Relaxed structures from a DFT study of these cases:
- solid Ga(C8H20N3)Cl2 (C8H20N3 has SMILES CN(C)CC[N-]CCN(C)C); molecular crystal, 4 formula units per primitive cell, an ordered model of a disordered crystal
- gaseous Ga(C8H20N3)Cl2 (C8H20N3 has SMILES CN(C)CC[N-]CCN(C)C); 4 formula units per primitive cell, an ordered model of a disordered crystal

They can include metastable forms, forms that only their symmetry keeps from distorting, and reference structures, such as a clean host or a free molecule. Many lattices were held, and may come from another functional.

The crystal (Ga(C8H20N3)Cl2), relaxed in rev-vdW-DF2 with the lattice free:
{"group": "P2_1/c", "cell": {"a": 10.101, "b": 13.657, "c": 9.411, "beta": 91.03}, "sites": [["C", "4e", 0.0971, 0.6236, 0.8736], ["C", "4e", 0.1701, 0.1977, 0.9771], ["C", "4e", 0.1885, 0.028, 0.9048], ["C", "4e", 0.2524, 0.5708, 0.4405], ["C", "4e", 0.2695, 0.549, 0.0177], ["C", "4e", 0.2955, 0.6699, 0.6578], ["C", "4e", 0.3272, 0.6524, 0.8154], ["C", "4e", 0.3852, 0.1262, 0.9507], ["Cl", "4e", 0.0535, 0.1053, 0.2727], ["Cl", "4e", 0.412, 0.1189, 0.3049], ["Ga", "4e", 0.2437, 0.0345, 0.2051], ["H", "4e", 0.0288, 0.5714, 0.9219], ["H", "4e", 0.063, 0.6394, 0.7644], ["H", "4e", 0.0669, 0.1838, 0.0055], ["H", "4e", 0.0822, 0.0252, 0.9287], ["H", "4e", 0.0971, 0.6922, 0.9362], ["H", "4e", 0.1742, 0.2247, 0.8667], ["H", "4e", 0.1846, 0.6285, 0.3987], ["H", "4e", 0.1977, 0.0462, 0.7908], ["H", "4e", 0.2032, 0.0109, 0.5491], ["H", "4e", 0.2098, 0.7212, 0.6459], ["H", "4e", 0.2115, 0.2454, 0.5479], ["H", "4e", 0.2603, 0.6098, 0.0945], ["H", "4e", 0.3252, 0.7217, 0.8762], ["H", "4e", 0.3472, 0.5798, 0.3829], ["H", "4e", 0.372, 0.5225, 0.0192], ["H", "4e", 0.3812, 0.7085, 0.6114], ["H", "4e", 0.3861, 0.1508, 0.8387], ["H", "4e", 0.4267, 0.6197, 0.8277], ["H", "4e", 0.4274, 0.184, 0.0186], ["H", "4e", 0.4459, 0.0598, 0.9621], ["N", "4e", 0.2316, 0.5809, 0.8731], ["N", "4e", 0.2478, 0.1069, 0.9936], ["N", "4e", 0.27, 0.5765, 0.5924]]}

A free molecule (8 C, 2 Cl, 1 Ga, 20 H and 3 N atoms), relaxed in rev-vdW-DF2:
34
pbc="F F F"
H 0.898 2.492 1.212
H 1.798 1.204 2.04
H 2.903 0.183 -0.168
H 2.284 1.669 -0.918
H -2.138 2.91 1.626
H -2.807 2.029 0.204
H -1.11 2.556 0.191
H -2.984 1.003 2.967
H -2.358 -0.648 2.609
H -3.493 0.134 1.478
H 1.122 -2.314 -3.479
H -0.312 -1.231 -3.343
H -0.317 -2.815 -2.525
H 2.593 -2.59 -1.501
H 1.123 -3.215 -0.667
H 2.054 -1.891 0.068
H -0.163 0.055 2.762
H -0.513 1.788 3.068
H 0.971 0.513 -2.54
H 2.536 -0.364 -2.512
Cl -2.143 0.056 -1.729
Cl -1.14 -2.366 0.827
N 0.858 0.604 0.236
C 0.889 1.398 1.429
C 1.995 0.632 -0.636
C -1.918 2.175 0.828
C -2.656 0.311 2.169
C 0.312 -1.961 -2.813
C 1.715 -2.318 -0.884
C -0.331 1.031 2.279
C 1.631 -0.116 -1.922
N -1.527 0.88 1.418
N 0.868 -1.344 -1.599
Ga -0.639 -0.45 -0.176
